Relaxed structures: SrAgGe3

Films of SrAgGe3 with (100) faces were cut to different thicknesses. Each has the bulk's composition, and bare surfaces. Indices refer to the conventional cell of the ordered crystal (I4mm). The in-plane lattice was held at the bulk's, and all atoms relaxed.

The (100) surface of SrAgGe3 (I4mm), 4.5 Å film, relaxed in r2SCAN (VASP):
10
Lattice="4.5659 0 0 0 10.5188 0 0 0 15.2654" pbc="T T F"
Ge 0 7.884 6.313
Ge 0 2.822 6.398
Ge 2.283 9.227 6.535
Ag 2.283 1.434 6.572
Sr 2.283 5.277 6.638
Sr 0 0.018 8.628
Ge 0 3.968 8.73
Ag 0 6.694 8.694
Ge 2.283 8.082 8.868
Ge 2.283 2.625 8.952

The (100) surface of SrAgGe3 (I4mm), 4.5 Å film, relaxed in PBEsol (GPAW):
10
Lattice="4.5311 0 0 0 10.437 0 0 0 15.2654" pbc="T T F"
Ge 0 7.824 6.325
Ge 0 2.789 6.419
Ge 2.266 9.183 6.509
Ag 2.266 1.422 6.59
Sr 2.266 5.22 6.641
Sr 0 0.002 8.624
Ag 0 6.64 8.676
Ge 0 3.965 8.757
Ge 2.266 8.007 8.847
Ge 2.266 2.605 8.941

The (100) surface of SrAgGe3 (I4mm), 6.8 Å film, relaxed in r2SCAN (VASP):
15
Lattice="4.5659 0 0 0 10.5188 0 0 0 17.5308" pbc="T T F"
Ag 2.283 1.386 6.522
Ge 0 2.772 6.452
Ge 0 7.93 6.467
Ge 2.283 9.263 6.496
Sr 2.283 5.304 6.584
Sr 0 0.119 8.765
Ge 2.283 2.703 8.765
Ge 0 3.977 8.765
Ag 0 6.58 8.765
Ge 2.283 7.985 8.765
Sr 2.283 5.304 10.946
Ag 2.283 1.386 11.009
Ge 2.283 9.263 11.035
Ge 0 2.772 11.079
Ge 0 7.93 11.064

The (100) surface of SrAgGe3 (I4mm), 6.8 Å film, relaxed in PBEsol (GPAW):
15
Lattice="4.5311 0 0 0 10.437 0 0 0 17.5308" pbc="T T F"
Ag 2.266 1.379 6.539
Ge 0 2.736 6.456
Ge 0 7.875 6.511
Ge 2.266 9.215 6.488
Sr 2.266 5.251 6.617
Sr 0 0.108 8.765
Ge 2.266 2.668 8.765
Ge 0 3.956 8.765
Ag 0 6.523 8.765
Ge 2.266 7.928 8.765
Sr 2.266 5.251 10.914
Ag 2.266 1.379 10.992
Ge 0 7.875 11.02
Ge 2.266 9.215 11.043
Ge 0 2.736 11.075

The (100) surface of SrAgGe3 (I4mm), 9.1 Å film, relaxed in r2SCAN (VASP):
20
Lattice="4.5659 0 0 0 10.5188 0 0 0 19.7962" pbc="T T F"
Ge 0 7.822 6.343
Ge 2.283 9.197 6.519
Ag 2.283 1.271 6.605
Sr 2.283 5.381 6.643
Ge 0 2.736 6.674
Ge 2.283 2.766 8.692
Sr 0 10.516 8.734
Ge 0 4.149 8.795
Ag 0 6.723 8.828
Ge 2.283 7.989 8.773
Ag 2.283 1.463 10.968
Ge 0 2.73 11.023
Ge 2.283 9.408 11.002
Sr 2.283 5.256 11.062
Ge 0 8.025 11.104
Ge 2.283 7.995 13.122
Sr 0 0.122 13.153
Ag 0 6.531 13.191
Ge 0 3.938 13.277
Ge 2.283 2.563 13.454

The (100) surface of SrAgGe3 (I4mm), 9.1 Å film, relaxed in PBEsol (GPAW):
20
Lattice="4.5311 0 0 0 10.437 0 0 0 19.7962" pbc="T T F"
Ge 0 7.769 6.38
Ge 2.266 9.161 6.51
Ag 2.266 1.289 6.636
Ge 0 2.682 6.673
Sr 2.266 5.312 6.677
Ge 2.266 2.741 8.73
Ge 0 4.123 8.801
Ag 0 6.663 8.826
Ge 2.266 7.927 8.762
Sr 0 10.428 8.753
Ag 2.266 1.444 10.97
Ge 0 2.708 11.034
Sr 2.266 5.209 11.043
Ge 2.266 9.342 10.995
Ge 0 7.959 11.067
Sr 0 0.094 13.12
Ge 2.266 7.901 13.123
Ag 0 6.508 13.16
Ge 0 3.942 13.287
Ge 2.266 2.55 13.416
